Relaxed structures: P-43m Cu3TaTe4(100) on F-43m GaAs(100)

2 cells of Cu3TaTe4(100) on 4 of GaAs(100), with [010] along [001]; the film is strained by −4.4% and −4.4% in the plane and +3.0% along its normal. The learned potential PET-MAD placed the film on the substrate, for up to three pairs of terminations. DFT then relaxed up to 6 Å on each side of the interface, with the rest of the substrate held and the rest of the film rigid, and the same atoms of each slab alone.

The interface (32 As, 24 Cu, 32 Ga, 8 Ta and 32 Te atoms), relaxed in r2SCAN+rVV10:
128
Lattice="3.9949 3.9949 0 -7.9899 7.9899 0 0 0 60.48" pbc="T T F"
Ga 0.001 -0.001 7.538
Ga -3.994 3.994 7.538
As -0.006 2.286 7.633
As -0.003 5.702 7.632
As -4.001 6.281 7.633
As -3.998 9.697 7.632
Ga 1.994 1.995 9.14
Ga -2.001 5.99 9.14
Ga 1.993 5.991 9.139
Ga -2.002 9.986 9.139
As -2 3.992 10.588
As 1.999 3.991 10.586
As -5.995 7.987 10.588
As -1.996 7.986 10.586
Ga 0 0 11.995
Ga -3.995 3.995 11.995
Ga 0 3.995 11.995
Ga -3.995 7.99 11.995
As 0 1.997 13.407
As -3.995 5.992 13.407
As 0 5.992 13.407
As -3.995 9.987 13.407
Ga -1.998 1.998 14.82
Ga 1.997 1.998 14.82
Ga -5.992 5.992 14.82
Ga -1.998 5.992 14.82
As -1.998 3.995 16.232
As 1.997 3.995 16.232
As -5.992 7.99 16.232
As -1.998 7.99 16.232
Ga 0 0 17.645
Ga -3.995 3.995 17.645
Ga 0 3.995 17.645
Ga -3.995 7.99 17.645
As 0 1.997 19.057
As -3.995 5.992 19.057
As 0 5.992 19.057
As -3.995 9.987 19.057
Ga -1.998 1.998 20.47
Ga 1.998 1.997 20.47
Ga -5.992 5.992 20.47
Ga -1.998 5.992 20.47
As -1.998 3.995 21.882
As 1.997 3.995 21.882
As -5.992 7.99 21.882
As -1.998 7.99 21.882
Ga 0 0.001 23.294
Ga -3.995 3.996 23.296
Ga 0.002 4.008 23.286
Ga -3.997 7.98 23.286
As -0.004 2.011 24.696
As -3.992 5.994 24.708
As -0.005 5.994 24.708
As -3.992 9.977 24.696
Ga 1.997 2 26.095
Ga -1.994 2.073 26.118
Ga -1.999 5.995 26.143
Ga -2.002 9.917 26.119
As 2.192 4.015 27.528
As -6.19 7.975 27.529
As -2.317 4.013 27.631
As -1.681 7.977 27.632
Ga -0.057 4.073 28.188
Ga -3.941 7.915 28.188
Cu -0.002 0.003 29.086
Te -3.994 5.995 30.44
Te -0.005 5.998 30.439
Te -0.006 2.119 30.503
Te -3.993 9.873 30.504
Ta -0.001 0.004 32.1
Cu 1.995 2.002 32.09
Ta -3.996 3.999 32.121
Cu -5.968 6 32.075
Cu -1.999 5.996 32.057
Cu 1.969 5.993 32.075
Te -1.862 4.002 33.687
Te 1.874 4.002 33.683
Te -5.872 7.992 33.683
Te -2.136 7.991 33.687
Cu -0.001 0.003 35.127
Cu -3.996 3.998 35.127
Te -0.005 2.124 36.573
Te 0.001 5.876 36.576
Te -4 6.119 36.573
Te -3.994 9.871 36.576
Ta -0.004 0.006 38.166
Cu -1.999 2 38.171
Cu 1.995 2.001 38.168
Ta -3.999 4.001 38.166
Cu -5.994 5.995 38.171
Cu -2 5.996 38.168
Te -1.884 3.995 39.761
Te 1.877 3.998 39.764
Te -5.879 7.99 39.761
Te -2.118 7.993 39.764
Cu -0.001 0.003 41.213
Cu -3.996 3.998 41.213
Te -0.005 2.124 42.659
Te 0.001 5.876 42.662
Te -4 6.119 42.659
Te -3.994 9.871 42.662
Ta -0.004 0.006 44.252
Cu -1.999 2 44.257
Cu 1.995 2.001 44.254
Ta -3.999 4.001 44.252
Cu -5.994 5.995 44.257
Cu -2 5.996 44.254
Te -1.884 3.995 45.848
Te 1.877 3.998 45.85
Te -5.879 7.99 45.848
Te -2.118 7.993 45.85
Cu -0.001 0.003 47.299
Cu -3.996 3.998 47.299
Te -0.007 2.134 48.734
Te -0.007 5.867 48.725
Te -3.996 6.127 48.719
Te -3.995 9.857 48.737
Ta -0.006 0.005 50.332
Ta -4.001 4.002 50.288
Cu 1.97 5.947 50.34
Cu -5.971 6.049 50.339
Cu -2.002 5.999 50.323
Cu 1.993 2.001 50.355
Te -1.804 3.983 51.902
Te -2.2 8.008 51.906
Te 1.959 3.985 51.985
Te -5.966 8.004 51.985
Cu -0.003 7.98 52.979

The strained slab of P-43m Cu3TaTe4(100) alone (24 Cu, 8 Ta and 32 Te atoms), relaxed in r2SCAN+rVV10:
64
Lattice="3.9949 3.9949 0 -7.9899 7.9899 0 0 0 38.4" pbc="T T F"
Cu 3.982 3.998 7.457
Te -3.985 6.031 8.43
Te -0.007 5.959 8.43
Te -0.016 2.211 8.51
Te -3.979 9.78 8.509
Ta 0.001 0.003 10.108
Cu 1.998 2 10.079
Ta -3.994 3.998 10.07
Cu -5.948 6.018 10.072
Cu -1.997 5.995 10.055
Cu 1.954 5.974 10.075
Te -1.867 3.994 11.669
Te 1.872 3.991 11.681
Te -5.865 8 11.68
Te -2.127 7.997 11.668
Cu 0.001 0.006 13.114
Cu -3.994 4.001 13.114
Te -0.003 2.127 14.56
Te 0.003 5.879 14.563
Te -3.998 6.122 14.56
Te -3.992 9.874 14.563
Ta -0.003 0.009 16.153
Cu -1.998 2.003 16.158
Cu 1.997 2.004 16.155
Ta -3.998 4.004 16.153
Cu -5.992 5.998 16.158
Cu -1.998 5.999 16.155
Te -1.882 3.998 17.748
Te -5.877 7.993 17.748
Te 1.879 4.001 17.751
Te -2.116 7.996 17.751
Cu 0.001 0.006 19.2
Cu -3.994 4.001 19.2
Te -0.003 2.127 20.646
Te 0.003 5.879 20.649
Te -3.998 6.122 20.646
Te -3.992 9.874 20.649
Ta -0.003 0.009 22.239
Cu -1.998 2.003 22.245
Cu 1.997 2.004 22.241
Ta -3.998 4.004 22.239
Cu -5.992 5.998 22.245
Cu -1.998 5.999 22.241
Te -1.882 3.998 23.835
Te 1.879 4.001 23.837
Te -5.877 7.993 23.835
Te -2.116 7.996 23.837
Cu 0.001 0.006 25.286
Cu -3.994 4.001 25.286
Te -0.005 2.137 26.721
Te -0.005 5.87 26.712
Te -3.994 6.129 26.706
Te -3.993 9.86 26.724
Ta -0.004 0.008 28.319
Cu 1.995 2.004 28.342
Ta -3.999 4.004 28.275
Cu 1.972 5.949 28.327
Cu -2 6.002 28.31
Cu -5.969 6.051 28.326
Te -1.803 3.986 29.889
Te -2.198 8.011 29.894
Te 1.961 3.988 29.972
Te -5.964 8.007 29.972
Cu -0.001 7.983 30.966

The interface (32 As, 24 Cu, 32 Ga, 8 Ta and 32 Te atoms), relaxed in r2SCAN+rVV10:
128
Lattice="3.9949 3.9949 0 -7.9899 7.9899 0 0 0 61.44" pbc="T T F"
As 0.002 5.972 6.56
As -3.993 9.967 6.56
Ga -1.498 5.989 8.345
Ga -5.493 9.984 8.345
Ga 1.494 5.989 8.352
Ga -2.501 9.984 8.352
As -1.999 3.994 9.671
As 1.998 3.991 9.673
As -5.993 7.989 9.671
As -1.997 7.986 9.673
Ga 0 0.022 11.104
Ga -3.995 4.017 11.104
Ga -0.001 3.974 11.104
Ga -3.996 7.969 11.104
As 0 1.997 12.519
As -3.995 5.992 12.519
As 0 5.992 12.519
As -3.995 9.987 12.519
Ga -1.998 1.998 13.932
Ga 1.997 1.998 13.932
Ga -5.992 5.992 13.932
Ga -1.998 5.992 13.932
As -1.998 3.995 15.344
As 1.997 3.995 15.344
As -5.992 7.99 15.344
As -1.998 7.99 15.344
Ga 0 0 16.756
Ga -3.995 3.995 16.756
Ga 0 3.995 16.756
Ga -3.995 7.99 16.756
As 0 1.997 18.169
As -3.995 5.992 18.169
As 0 5.992 18.169
As -3.995 9.987 18.169
Ga -1.998 1.998 19.581
Ga 1.998 1.997 19.581
Ga -5.992 5.992 19.581
Ga -1.998 5.992 19.581
As -1.998 3.995 20.994
As 1.997 3.995 20.994
As -5.992 7.99 20.994
As -1.998 7.99 20.994
Ga 0 0 22.406
Ga -3.995 3.995 22.406
Ga 0 3.995 22.406
Ga -3.995 7.99 22.406
As 0.016 2.008 23.831
As -3.98 5.982 23.826
As 0.003 5.994 23.802
As -4.002 9.985 23.813
Ga -1.966 5.976 25.237
Ga 1.986 5.998 25.213
Ga -2.007 9.982 25.21
Ga -5.967 10.002 25.263
As -6.01 7.967 26.635
As -1.956 3.976 26.689
As 2.003 4.049 26.674
As -1.978 7.975 26.652
Ga 0.01 0.501 28.02
Ga 0.047 3.442 28.029
Ga -3.968 4.491 27.959
Ga -4.004 7.557 27.955
As 0.665 1.964 29.734
As -4.418 6.018 29.709
Cu -2.666 5.98 31.22
Te 1.968 4.003 32.335
Te -2.032 3.833 32.362
Te -6.053 7.951 32.362
Te -2.068 8.12 32.395
Ta 1.96 1.991 34.01
Cu -0.01 3.99 33.96
Cu 3.947 3.99 33.981
Ta -2.023 5.968 33.977
Cu -4.065 7.968 33.996
Cu -0.031 7.962 33.968
Te -0.174 1.996 35.589
Te -4.143 5.961 35.572
Te 0.088 5.975 35.575
Te -3.894 9.976 35.592
Cu 1.964 1.982 37.022
Cu -2.031 5.977 37.022
Te -2.029 3.86 38.471
Te 1.96 4.103 38.468
Te -6.024 7.855 38.471
Te -2.035 8.098 38.468
Ta 1.96 1.985 40.061
Cu -0.034 3.979 40.067
Cu 3.96 3.98 40.064
Ta -2.034 5.98 40.061
Cu -4.029 7.974 40.067
Cu -0.035 7.975 40.064
Te -0.153 1.982 41.659
Te -4.147 5.977 41.659
Te 0.081 5.974 41.657
Te -3.914 9.969 41.657
Cu 1.964 1.982 43.109
Cu -2.031 5.977 43.109
Te -2.029 3.86 44.557
Te 1.96 4.103 44.555
Te -6.024 7.855 44.557
Te -2.035 8.098 44.555
Ta 1.96 1.985 46.147
Cu 3.96 3.98 46.15
Ta -2.034 5.98 46.147
Cu -0.035 7.975 46.15
Cu -0.034 3.979 46.153
Cu -4.029 7.974 46.153
Te -0.153 1.982 47.745
Te -4.147 5.977 47.745
Te 0.081 5.974 47.743
Te -3.914 9.969 47.743
Cu 1.964 1.982 49.195
Cu -2.031 5.977 49.195
Te -2.03 3.846 50.633
Te 1.964 4.11 50.615
Te -6.032 7.846 50.62
Te -2.037 8.108 50.63
Ta 1.959 1.985 52.183
Cu -0.011 4.033 52.235
Cu 3.958 3.983 52.218
Ta -2.036 5.979 52.228
Cu -4.055 7.926 52.235
Cu -0.037 7.975 52.251
Te -0.235 1.997 53.802
Te -3.834 9.957 53.797
Te -4.066 5.964 53.88
Te -0.006 5.988 53.88
Cu 1.962 1.969 54.874
